Relaxed crystal structures

MnOCl (Pmmn), relaxed in r2SCAN+rVV10:
{"group": "Pmmn", "origin": 2, "cell": {"a": 3.333, "b": 3.71, "c": 7.784}, "sites": [["Mn", "2a", 0.25, 0.25, 0.1167], ["O", "2b", 0.25, 0.75, 0.0553], ["Cl", "2b", 0.25, 0.75, 0.6678]]}

CrClF (Pmmn), relaxed in r2SCAN+rVV10:
{"group": "Pmmn", "origin": 2, "cell": {"a": 4.525, "b": 3.796, "c": 6.327}, "sites": [["Cr", "2a", 0.25, 0.25, 0.2256], ["F", "2b", 0.25, 0.75, 0.1638], ["Cl", "2b", 0.25, 0.75, 0.6666]]}

MnO2 (Pmmn), relaxed in r2SCAN+rVV10:
{"group": "Pmmn", "origin": 2, "cell": {"a": 2.826, "b": 3.736, "c": 5.744}, "sites": [["Mn", "2a", 0.25, 0.25, 0.1656], ["O", "2b", 0.25, 0.75, 0.0849], ["O", "2b", 0.25, 0.75, 0.6494]]}

VOCl (Pmmn), relaxed in r2SCAN+rVV10:
{"group": "Pmmn", "origin": 2, "cell": {"a": 3.292, "b": 3.746, "c": 7.902}, "sites": [["V", "2a", 0.25, 0.25, 0.1163], ["O", "2b", 0.25, 0.75, 0.0472], ["Cl", "2b", 0.25, 0.75, 0.669]]}

MnOF (P21/m), relaxed in r2SCAN+rVV10:
{"group": "P2_1/m", "cell": {"a": 3.225, "b": 3.702, "c": 5.565, "beta": 98.21}, "sites": [["Mn", "2e", 0.2187, 0.25, 0.1724], ["O", "2e", 0.7678, 0.25, 0.9083], ["F", "2e", 0.7236, 0.25, 0.3842]]}
